Relaxed structures: amorphous Sc0.6Si0.4O1.46N0.16 on GaN

The learned potential PET-MAD made the insulator by melting and quenching. DFT then relaxed each cell, the stacks only partly.

A periodic stack with two interfaces, and hydrogen caps where the channel is cut (Ga120H18N129O72Sc27Si18), relaxed in r2SCAN:
384
Lattice="9.5674 5.5237 0 -9.5674 5.5237 0 0 0 46.5191" pbc="T T T"
Ga 4.755 2.773 0.039
Ga -6.382 5.546 0.013
Ga -3.172 5.529 0.021
Ga -1.581 8.315 0.015
Ga 1.619 8.321 0.001
Ga -4.806 2.804 0.086
Ga 1.559 2.774 0.128
Ga 6.368 5.488 0.128
N -3.196 1.844 0.625
N -7.934 4.614 0.644
N -1.555 4.591 0.564
N 1.629 4.62 0.599
N -3.198 7.381 0.618
N 0.02 7.385 0.622
N 3.18 7.354 0.624
N 0 1.826 0.652
N 3.168 1.851 0.657
N 4.756 4.59 0.694
N -4.785 4.664 0.673
N -1.582 10.131 0.67
Ga -1.579 4.599 2.547
Ga -3.184 1.845 2.592
Ga -0.007 1.83 2.589
Ga 3.188 1.84 2.614
Ga -7.974 4.606 2.582
Ga -4.787 4.617 2.61
Ga 1.601 4.616 2.566
Ga 4.772 4.603 2.611
Ga -3.189 7.371 2.586
Ga 0.005 7.366 2.572
Ga 3.181 7.357 2.577
Ga -1.582 10.127 2.597
N 0 0 3.237
N -4.784 2.762 3.237
N -1.595 2.762 3.237
N 1.595 2.762 3.237
N 4.784 2.762 3.237
N -6.378 5.524 3.237
N -3.189 5.524 3.237
N 0 5.524 3.237
N 3.189 5.524 3.237
N 6.378 5.524 3.237
N -1.595 8.286 3.237
N 1.595 8.286 3.237
Ga 0 0 5.194
Ga -4.784 2.762 5.194
Ga -1.595 2.762 5.194
Ga 1.595 2.762 5.194
Ga 4.784 2.762 5.194
Ga -6.378 5.524 5.194
Ga -3.189 5.524 5.194
Ga 0 5.524 5.194
Ga 3.189 5.524 5.194
Ga 6.378 5.524 5.194
Ga -1.595 8.286 5.194
Ga 1.595 8.286 5.194
N -3.189 1.841 5.835
N 0 1.841 5.835
N 3.189 1.841 5.835
N -7.973 4.603 5.835
N -4.784 4.603 5.835
N -1.595 4.603 5.835
N 1.595 4.603 5.835
N 4.784 4.603 5.835
N 7.973 4.603 5.835
N -3.189 7.365 5.835
N 0 7.365 5.835
N 3.189 7.365 5.835
Ga -3.189 1.841 7.792
Ga 0 1.841 7.792
Ga 3.189 1.841 7.792
Ga -7.973 4.603 7.792
Ga -4.784 4.603 7.792
Ga -1.595 4.603 7.792
Ga 1.595 4.603 7.792
Ga 4.784 4.603 7.792
Ga 7.973 4.603 7.792
Ga -3.189 7.365 7.792
Ga 0 7.365 7.792
Ga 3.189 7.365 7.792
N 0 0 8.432
N -4.784 2.762 8.432
N -1.595 2.762 8.432
N 1.595 2.762 8.432
N 4.784 2.762 8.432
N -6.378 5.524 8.432
N -3.189 5.524 8.432
N 0 5.524 8.432
N 3.189 5.524 8.432
N 6.378 5.524 8.432
N -1.595 8.286 8.432
N 1.595 8.286 8.432
Ga 0 0 10.389
Ga -4.784 2.762 10.389
Ga -1.595 2.762 10.389
Ga 1.595 2.762 10.389
Ga 4.784 2.762 10.389
Ga -6.378 5.524 10.389
Ga -3.189 5.524 10.389
Ga 0 5.524 10.389
Ga 3.189 5.524 10.389
Ga 6.378 5.524 10.389
Ga -1.595 8.286 10.389
Ga 1.595 8.286 10.389
N -3.189 1.841 11.029
N 0 1.841 11.029
N 3.189 1.841 11.029
N -7.973 4.603 11.029
N -4.784 4.603 11.029
N -1.595 4.603 11.029
N 1.595 4.603 11.029
N 4.784 4.603 11.029
N 7.973 4.603 11.029
N -3.189 7.365 11.029
N 0 7.365 11.029
N 3.189 7.365 11.029
H -3.189 1.841 12.049
H 0 1.841 12.049
H 3.189 1.841 12.049
H -7.973 4.603 12.049
H -1.595 4.603 12.049
H 4.784 4.603 12.049
H -3.189 7.365 12.049
H 0 7.365 12.049
H 3.189 7.365 12.049
H -3.189 1.841 16.009
H 0 1.841 16.009
H 3.189 1.841 16.009
H -7.973 4.603 16.009
H -1.595 4.603 16.009
H 4.784 4.603 16.009
H -3.189 7.365 16.009
H 0 7.365 16.009
H 3.189 7.365 16.009
N -3.189 1.841 17.029
N 0 1.841 17.029
N 3.189 1.841 17.029
N -7.973 4.603 17.029
N -4.784 4.603 17.029
N -1.595 4.603 17.029
N 1.595 4.603 17.029
N 4.784 4.603 17.029
N 7.973 4.603 17.029
N -3.189 7.365 17.029
N 0 7.365 17.029
N 3.189 7.365 17.029
Ga 0 0 17.669
Ga -4.784 2.762 17.669
Ga -1.595 2.762 17.669
Ga 1.595 2.762 17.669
Ga 4.784 2.762 17.669
Ga -6.378 5.524 17.669
Ga -3.189 5.524 17.669
Ga 0 5.524 17.669
Ga 3.189 5.524 17.669
Ga 6.378 5.524 17.669
Ga -1.595 8.286 17.669
Ga 1.595 8.286 17.669
N 0 0 19.626
N -4.784 2.762 19.626
N -1.595 2.762 19.626
N 1.595 2.762 19.626
N 4.784 2.762 19.626
N -6.378 5.524 19.626
N -3.189 5.524 19.626
N 0 5.524 19.626
N 3.189 5.524 19.626
N 6.378 5.524 19.626
N -1.595 8.286 19.626
N 1.595 8.286 19.626
Ga -3.189 1.841 20.266
Ga 0 1.841 20.266
Ga 3.189 1.841 20.266
Ga -7.973 4.603 20.266
Ga -4.784 4.603 20.266
Ga -1.595 4.603 20.266
Ga 1.595 4.603 20.266
Ga 4.784 4.603 20.266
Ga 7.973 4.603 20.266
Ga -3.189 7.365 20.266
Ga 0 7.365 20.266
Ga 3.189 7.365 20.266
N -3.189 1.841 22.223
N 0 1.841 22.223
N 3.189 1.841 22.223
N -7.973 4.603 22.223
N -4.784 4.603 22.223
N -1.595 4.603 22.223
N 1.595 4.603 22.223
N 4.784 4.603 22.223
N 7.973 4.603 22.223
N -3.189 7.365 22.223
N 0 7.365 22.223
N 3.189 7.365 22.223
Ga 0 0 22.863
Ga -4.784 2.762 22.863
Ga -1.595 2.762 22.863
Ga 1.595 2.762 22.863
Ga 4.784 2.762 22.863
Ga -6.378 5.524 22.863
Ga -3.189 5.524 22.863
Ga 0 5.524 22.863
Ga 3.189 5.524 22.863
Ga 6.378 5.524 22.863
Ga -1.595 8.286 22.863
Ga 1.595 8.286 22.863
N 0 0 24.82
N -4.784 2.762 24.82
N -1.595 2.762 24.82
N 1.595 2.762 24.82
N 4.784 2.762 24.82
N -6.378 5.524 24.82
N -3.189 5.524 24.82
N 0 5.524 24.82
N 3.189 5.524 24.82
N 6.378 5.524 24.82
N -1.595 8.286 24.82
N 1.595 8.286 24.82
Ga -0.008 1.824 25.408
Ga 1.597 4.627 25.445
Ga 4.765 4.613 25.444
Ga -6.374 7.361 25.421
Ga 1.594 10.122 25.441
Ga -4.782 4.592 25.495
Ga -1.592 4.61 25.466
Ga -3.183 7.359 25.453
Ga 0.005 7.376 25.493
Ga 3.187 7.364 25.487
Ga 6.372 7.361 25.457
Ga -1.588 10.123 25.454
N -0.02 1.779 27.331
N -1.596 4.609 27.443
N 4.725 4.615 27.401
N 1.575 4.654 27.382
N -3.187 7.341 27.422
N 6.376 7.32 27.435
N -6.372 7.367 27.383
N 3.176 7.363 27.443
N -1.591 10.1 27.423
N 1.605 10.119 27.37
N -4.788 4.566 27.522
N 0.005 7.411 27.528
Ga 1.546 2.776 27.831
Ga 4.779 2.77 27.936
Ga -1.571 2.731 27.955
Ga 6.351 5.45 27.956
Ga -6.404 5.532 28.011
Ga -3.194 5.507 28.102
Ga 0.008 5.549 28.084
Ga 4.774 8.208 28.149
Ga -1.624 8.289 28.094
Ga 1.641 8.328 28.102
Ga 0.018 11.021 28.059
Ga 3.142 5.537 28.18
O 1.366 2.86 29.617
O -1.506 2.593 29.804
O 4.817 2.9 29.831
O 6.378 5.094 29.87
O -6.766 5.751 29.853
O 4.902 7.729 29.945
O 0.21 10.699 29.864
O -3.164 5.649 29.979
O -0.136 5.607 29.965
O 2.969 5.702 29.988
O -2.026 8.266 30.016
O 1.963 8.679 29.998
Si 6.176 3.583 30.543
Si -7.938 4.735 30.532
Sc 6.63 7.016 30.629
Sc 2.956 2.231 30.703
Sc -0.06 3.691 30.746
Sc 3.136 7.199 31.17
Sc -1.215 6.716 31.256
Si -3.25 5.095 31.474
O -4.292 3.998 31.922
O -1.694 4.574 31.853
O 1.466 3.191 31.993
O 5.999 3.567 32.103
O -7.84 4.844 32.107
O -5.991 7.046 32.339
O -2.649 1.957 32.457
O -3.138 6.349 32.536
O 2.046 6.727 32.871
O 4.375 7.457 32.989
Si -3.862 2.833 33.069
O -0.496 6.629 33.081
Sc -4.509 7.805 33.498
Si 1.701 3.309 33.574
Sc -7.008 5.798 33.728
O 3.263 3.704 33.89
Si 0.875 6.271 33.895
Sc -1.965 5.064 33.989
O 0.785 4.58 34.077
O 1.266 1.977 34.37
N -3.499 3.703 34.507
O -5.307 6.433 34.656
Sc 3.263 7.661 34.695
O -6.645 4.137 34.838
O 5.299 3.647 35.263
O 1.343 6.915 35.312
O -1.815 8.153 35.268
Si 3.798 4.193 35.405
O -0.976 5.649 35.518
O 3.629 5.777 35.567
N -4.199 2.987 35.654
O 7.054 6.333 35.706
Sc 7.049 4.423 35.859
Sc -5.087 4.945 35.951
Si -1.681 6.893 36.239
Sc 0.328 2.643 36.319
O 2.829 3.551 36.539
Si -3.067 2.056 36.639
O -3.15 6.195 36.597
O -1.679 2.932 36.874
Sc 1.928 5.52 36.984
O 1.121 1.358 37.363
O 0.509 4.268 37.532
O -1.023 7.314 37.683
N -5.456 5.941 37.796
O -1.986 9.809 37.789
Si -3.866 6.25 38.132
N 5.83 7.071 38.127
Sc 2.751 1.869 38.264
O 3.152 5.965 38.353
O -3.431 7.781 38.645
Si -1.88 8.383 38.605
Sc -1.164 4.117 38.654
O -2.938 5.243 39.033
Si 4.501 6.47 39.079
Sc 7.363 5.888 39.235
O -1.494 2.411 39.637
O 5.452 5.243 39.761
O 3.954 2.728 40.045
O 1.584 2.101 40.125
O 1.296 8.59 40.144
O -0.15 10.845 40.095
N -1.56 8.611 40.215
O -0.484 5.124 40.275
N 4.022 7.583 40.331
Si -0.079 9.33 40.709
Sc 5.701 3.408 40.786
Sc -3.539 2.494 40.949
Sc -0.183 1.629 40.974
Sc -2.28 5.886 40.987
Si 2.701 2.827 41.064
Si 2.553 8.064 41.071
O 7.374 6.378 41.332
O 2.402 4.317 41.505
O -3.053 4.193 41.846
O -3.617 7.203 41.788
Sc 0.67 5.163 41.884
O 1.853 6.954 42.152
O 2.94 9.205 42.234
O 2.901 1.899 42.441
O 0.017 3.262 42.426
O 0.086 9.3 42.353
O 5.561 4.426 42.604
O -1.177 6.43 42.568
O 5.631 7.403 42.881
O 0.151 0.851 43.049
Sc 7.129 6.07 43.238
Sc -7.968 4.69 43.412
Sc -2.949 7.181 43.636
Sc 3.58 7.458 43.624
Sc 0.115 7.477 43.698
Si 0.019 2.343 43.758
Sc -3.203 3.663 43.777
Si 3.058 1.982 44.046
Si 4.843 4.495 44.083
N -1.501 2.463 44.532
N 3.649 5.601 44.521
O 1.524 2.607 44.615
N 4.474 2.821 44.584
O 0.428 5.78 44.633
O -6.59 5.96 44.614
O 1.746 8.518 44.624
O -3.217 5.512 44.676
O -1.548 8.161 44.687
O -4.899 3.153 44.813
O 6.267 5.035 44.835
Ga 0.008 11.012 46.32
Ga 0.055 5.55 46.396
Ga 3.223 5.531 46.376
Ga -1.57 2.703 46.451

A periodic stack with two interfaces, and hydrogen caps where the channel is cut (Ga120H18N129O72Sc27Si18), relaxed in r2SCAN:
384
Lattice="9.5674 5.5237 0 -9.5674 5.5237 0 0 0 47.0832" pbc="T T T"
Ga -3.218 5.61 0.045
Ga 4.78 8.261 0.025
Ga -1.635 2.722 0.081
Ga -0.008 5.51 0.077
Ga -6.401 5.562 0.071
Ga 1.623 8.303 0.17
N -0.009 1.835 0.637
N -4.784 4.62 0.597
N -1.652 4.609 0.647
N 4.734 4.638 0.591
N 7.944 4.598 0.585
N 6.353 7.287 0.612
N -3.217 7.436 0.637
N 0 7.366 0.649
N 3.162 1.865 0.689
N -7.983 4.636 0.691
N 1.594 4.615 0.657
N 3.2 7.367 0.73
Ga 0.008 1.838 2.582
Ga 3.185 1.851 2.608
Ga -7.978 4.616 2.618
Ga -4.785 4.603 2.585
Ga -1.603 4.602 2.603
Ga 1.606 4.603 2.589
Ga 4.776 4.616 2.551
Ga 7.965 4.61 2.557
Ga 6.372 7.342 2.576
Ga -3.196 7.383 2.592
Ga -0.003 7.365 2.611
Ga 3.195 7.354 2.627
N 0 0 3.237
N -4.784 2.762 3.237
N -1.595 2.762 3.237
N 1.595 2.762 3.237
N 4.784 2.762 3.237
N -6.378 5.524 3.237
N -3.189 5.524 3.237
N 0 5.524 3.237
N 3.189 5.524 3.237
N 6.378 5.524 3.237
N -1.595 8.286 3.237
N 1.595 8.286 3.237
Ga 0 0 5.194
Ga -4.784 2.762 5.194
Ga -1.595 2.762 5.194
Ga 1.595 2.762 5.194
Ga 4.784 2.762 5.194
Ga -6.378 5.524 5.194
Ga -3.189 5.524 5.194
Ga 0 5.524 5.194
Ga 3.189 5.524 5.194
Ga 6.378 5.524 5.194
Ga -1.595 8.286 5.194
Ga 1.595 8.286 5.194
N -3.189 1.841 5.835
N 0 1.841 5.835
N 3.189 1.841 5.835
N -7.973 4.603 5.835
N -4.784 4.603 5.835
N -1.595 4.603 5.835
N 1.595 4.603 5.835
N 4.784 4.603 5.835
N 7.973 4.603 5.835
N -3.189 7.365 5.835
N 0 7.365 5.835
N 3.189 7.365 5.835
Ga -3.189 1.841 7.792
Ga 0 1.841 7.792
Ga 3.189 1.841 7.792
Ga -7.973 4.603 7.792
Ga -4.784 4.603 7.792
Ga -1.595 4.603 7.792
Ga 1.595 4.603 7.792
Ga 4.784 4.603 7.792
Ga 7.973 4.603 7.792
Ga -3.189 7.365 7.792
Ga 0 7.365 7.792
Ga 3.189 7.365 7.792
N 0 0 8.432
N -4.784 2.762 8.432
N -1.595 2.762 8.432
N 1.595 2.762 8.432
N 4.784 2.762 8.432
N -6.378 5.524 8.432
N -3.189 5.524 8.432
N 0 5.524 8.432
N 3.189 5.524 8.432
N 6.378 5.524 8.432
N -1.595 8.286 8.432
N 1.595 8.286 8.432
Ga 0 0 10.389
Ga -4.784 2.762 10.389
Ga -1.595 2.762 10.389
Ga 1.595 2.762 10.389
Ga 4.784 2.762 10.389
Ga -6.378 5.524 10.389
Ga -3.189 5.524 10.389
Ga 0 5.524 10.389
Ga 3.189 5.524 10.389
Ga 6.378 5.524 10.389
Ga -1.595 8.286 10.389
Ga 1.595 8.286 10.389
N -3.189 1.841 11.029
N 0 1.841 11.029
N 3.189 1.841 11.029
N -7.973 4.603 11.029
N -4.784 4.603 11.029
N -1.595 4.603 11.029
N 1.595 4.603 11.029
N 4.784 4.603 11.029
N 7.973 4.603 11.029
N -3.189 7.365 11.029
N 0 7.365 11.029
N 3.189 7.365 11.029
H -3.189 1.841 12.049
H 0 1.841 12.049
H 3.189 1.841 12.049
H -7.973 4.603 12.049
H -1.595 4.603 12.049
H 4.784 4.603 12.049
H -3.189 7.365 12.049
H 0 7.365 12.049
H 3.189 7.365 12.049
H -3.189 1.841 16.009
H 0 1.841 16.009
H 3.189 1.841 16.009
H -7.973 4.603 16.009
H -1.595 4.603 16.009
H 4.784 4.603 16.009
H -3.189 7.365 16.009
H 0 7.365 16.009
H 3.189 7.365 16.009
N -3.189 1.841 17.029
N 0 1.841 17.029
N 3.189 1.841 17.029
N -7.973 4.603 17.029
N -4.784 4.603 17.029
N -1.595 4.603 17.029
N 1.595 4.603 17.029
N 4.784 4.603 17.029
N 7.973 4.603 17.029
N -3.189 7.365 17.029
N 0 7.365 17.029
N 3.189 7.365 17.029
Ga 0 0 17.669
Ga -4.784 2.762 17.669
Ga -1.595 2.762 17.669
Ga 1.595 2.762 17.669
Ga 4.784 2.762 17.669
Ga -6.378 5.524 17.669
Ga -3.189 5.524 17.669
Ga 0 5.524 17.669
Ga 3.189 5.524 17.669
Ga 6.378 5.524 17.669
Ga -1.595 8.286 17.669
Ga 1.595 8.286 17.669
N 0 0 19.626
N -4.784 2.762 19.626
N -1.595 2.762 19.626
N 1.595 2.762 19.626
N 4.784 2.762 19.626
N -6.378 5.524 19.626
N -3.189 5.524 19.626
N 0 5.524 19.626
N 3.189 5.524 19.626
N 6.378 5.524 19.626
N -1.595 8.286 19.626
N 1.595 8.286 19.626
Ga -3.189 1.841 20.266
Ga 0 1.841 20.266
Ga 3.189 1.841 20.266
Ga -7.973 4.603 20.266
Ga -4.784 4.603 20.266
Ga -1.595 4.603 20.266
Ga 1.595 4.603 20.266
Ga 4.784 4.603 20.266
Ga 7.973 4.603 20.266
Ga -3.189 7.365 20.266
Ga 0 7.365 20.266
Ga 3.189 7.365 20.266
N -3.189 1.841 22.223
N 0 1.841 22.223
N 3.189 1.841 22.223
N -7.973 4.603 22.223
N -4.784 4.603 22.223
N -1.595 4.603 22.223
N 1.595 4.603 22.223
N 4.784 4.603 22.223
N 7.973 4.603 22.223
N -3.189 7.365 22.223
N 0 7.365 22.223
N 3.189 7.365 22.223
Ga 0 0 22.863
Ga -4.784 2.762 22.863
Ga -1.595 2.762 22.863
Ga 1.595 2.762 22.863
Ga 4.784 2.762 22.863
Ga -6.378 5.524 22.863
Ga -3.189 5.524 22.863
Ga 0 5.524 22.863
Ga 3.189 5.524 22.863
Ga 6.378 5.524 22.863
Ga -1.595 8.286 22.863
Ga 1.595 8.286 22.863
N 0 0 24.82
N -4.784 2.762 24.82
N -1.595 2.762 24.82
N 1.595 2.762 24.82
N 4.784 2.762 24.82
N -6.378 5.524 24.82
N -3.189 5.524 24.82
N 0 5.524 24.82
N 3.189 5.524 24.82
N 6.378 5.524 24.82
N -1.595 8.286 24.82
N 1.595 8.286 24.82
Ga 0.008 1.845 25.445
Ga -4.776 4.602 25.449
Ga -3.189 1.845 25.462
Ga 3.192 1.848 25.458
Ga -1.594 4.61 25.484
Ga 1.596 4.594 25.497
Ga 4.782 4.608 25.457
Ga -3.184 7.365 25.473
Ga 0.004 7.362 25.474
Ga 3.192 7.369 25.468
Ga -1.606 10.115 25.454
Ga 1.598 10.118 25.454
N 0.036 1.829 27.374
N -3.179 1.865 27.404
N -7.943 4.588 27.413
N -4.767 4.607 27.4
N 4.784 4.611 27.389
N 0.035 7.345 27.405
N -6.338 7.358 27.417
N -3.172 7.355 27.426
N 3.221 7.376 27.407
N -1.622 10.085 27.386
N 1.612 4.544 27.476
N -1.593 4.621 27.455
Ga -0.01 11.024 27.941
Ga -4.765 2.772 28.045
Ga -1.563 2.759 28.019
Ga 4.823 2.788 28.038
Ga -6.359 5.52 27.955
Ga 6.371 5.522 28.026
Ga 1.628 2.68 28.095
Ga -3.189 5.538 28.078
Ga 0.023 5.522 28.1
Ga 3.206 5.522 28.059
Ga -1.571 8.246 28.086
Ga 1.626 8.259 28.083
O -0.176 10.845 29.731
O -1.294 2.622 29.815
O 4.843 2.935 29.831
O 6.304 5.804 29.835
O -4.778 3.11 29.944
O 0.133 5.433 29.937
O -6.125 5.563 29.926
O 3.226 5.816 29.856
O -1.403 8.008 29.907
O 1.57 8.215 29.918
O 1.71 2.218 29.977
O -3.491 5.517 29.954
Si -4.76 4.652 30.547
Sc 8.006 6.395 30.747
Sc 0.005 9.118 30.8
Si -6.974 6.734 30.915
Sc -0.031 3.708 31.091
Sc 1.635 6.421 31.056
Sc 4.71 6.425 31.076
Si 4.944 2.925 31.418
Sc -1.818 6.594 31.489
O -1.684 4.572 31.817
O -7.796 5.733 31.925
N -5.876 7.446 32.017
O -3.133 8.226 32.03
O 4.755 4.475 32.056
O -4.835 4.595 32.149
O -1.028 10.369 32.088
O 1.385 4.605 32.204
O 0.111 7.491 32.182
O 6.39 6.657 32.329
O -0.655 2.127 32.399
O 3.188 6.573 32.43
Sc -2.522 3.089 32.765
Sc 6.761 4.669 32.987
Sc 3.037 4.713 33.193
Sc 0.215 0.565 33.327
Sc -6.076 5.823 33.404
O -1.961 6.534 33.567
Sc 0.048 7.279 34.225
O -2.524 3.945 34.472
O 8.348 5.282 34.497
O -7.767 6.025 34.561
Si -1.997 5.421 34.727
O 3.653 3.802 34.872
O 6.224 4.241 35.042
O -5.254 5.579 35.246
O -0.452 5.564 35.259
O -1.082 8.361 35.549
O 1.523 7.377 35.652
Si -1.756 9.83 35.663
Si 4.806 4.067 35.943
O -2.802 6.024 36.075
Si -4.284 5.399 36.524
Sc -7.138 5.918 36.505
O 4.504 5.478 36.693
O -3.921 3.895 36.986
Sc -0.748 6.562 37.019
O 5.191 3.004 37.06
O 7.865 4.944 37.104
Si 1.899 8.037 37.088
N 2.413 9.614 37.238
O -5.068 6.09 37.776
O 1.178 1.2 37.853
O 0.44 7.898 37.923
O 3.057 7.168 38.015
Si 4.404 6.269 38.091
O 5.845 7.163 38.064
O -0.078 5.12 38.17
Si -3.612 3.24 38.432
Sc -3.886 7.649 38.715
Sc 7.18 5.588 38.783
O -2.192 6.36 38.752
O -2.094 3.595 38.908
Si -1.326 5.016 39.14
Sc -6.466 4.17 39.178
Si 0.951 0.919 39.403
O 4.792 5.399 39.41
O -2.612 9.19 39.443
O -4.634 3.619 39.582
Sc -0.301 8.764 39.578
N 9.228 5.362 39.826
O -7.155 5.911 40.052
O 1.683 8.77 40.22
O 0.915 2.34 40.316
O -5.004 8.094 40.375
O -2.218 1.353 40.566
O -0.969 4.885 40.758
Sc 5.505 4.245 41.021
O -0.464 7.432 41.035
Sc 2.856 1.974 41.149
Si 8.327 5.744 41.29
Sc -0.779 2.765 41.388
O 7.392 4.572 41.91
Si -0.615 6.072 41.895
Sc 1.489 7.896 41.954
N -0.477 1.006 42.528
O 0.941 5.914 42.455
O 4.568 4.403 42.825
O 0.437 9.208 43.018
O -0.333 3.627 43.146
N -1.768 6.083 43.076
O -6.671 7.122 43.054
O 3.018 8.127 43.214
O -3.175 8.298 43.493
Sc -1.273 9.879 43.855
Si 5.284 3.846 44.172
Sc 1.445 4.787 44.185
Sc -0.13 1.825 44.336
Sc -7.839 4.55 44.259
Si -2.368 7.094 44.255
Sc -1.688 4.453 44.422
Si 3.048 1.917 44.655
Si 3.246 7.537 44.718
O 6.286 4.863 45.045
N 1.639 2.768 45.135
N 2.879 5.925 45.116
N 0.044 10.901 45.135
N 4.398 2.818 45.184
O -1.424 8.081 45.2
O -1.684 2.655 45.323
O -0.102 5.244 45.341
O -6.493 5.884 45.286
O -3.017 5.92 45.256
O 4.661 8.086 45.294
O 2.05 8.512 45.464
Ga 6.33 5.447 46.935
Ga 3.139 5.58 46.974
Ga -0.007 11.031 47.014
Ga 1.572 2.791 47.058
Ga 4.71 2.8 47.062
Ga -1.578 8.28 47.077
